Relaxed crystal structures

CdGa4Bi4S (R3m), relaxed in r2SCAN+rVV10:
{"group": "R3m", "cell": {"a": 4.417, "c": 53.728}, "sites": [["Cd", "3a", 0, 0, 0], ["Ga", "3a", 0, 0, 0.1946], ["Ga", "3a", 0, 0, 0.3914], ["Ga", "3a", 0, 0, 0.5962], ["Ga", "3a", 0, 0, 0.7928], ["Bi", "3a", 0, 0, 0.1436], ["Bi", "3a", 0, 0, 0.5452], ["Bi", "3a", 0, 0, 0.7419], ["Bi", "3a", 0, 0, 0.9468], ["S", "3a", 0, 0, 0.3482]]}
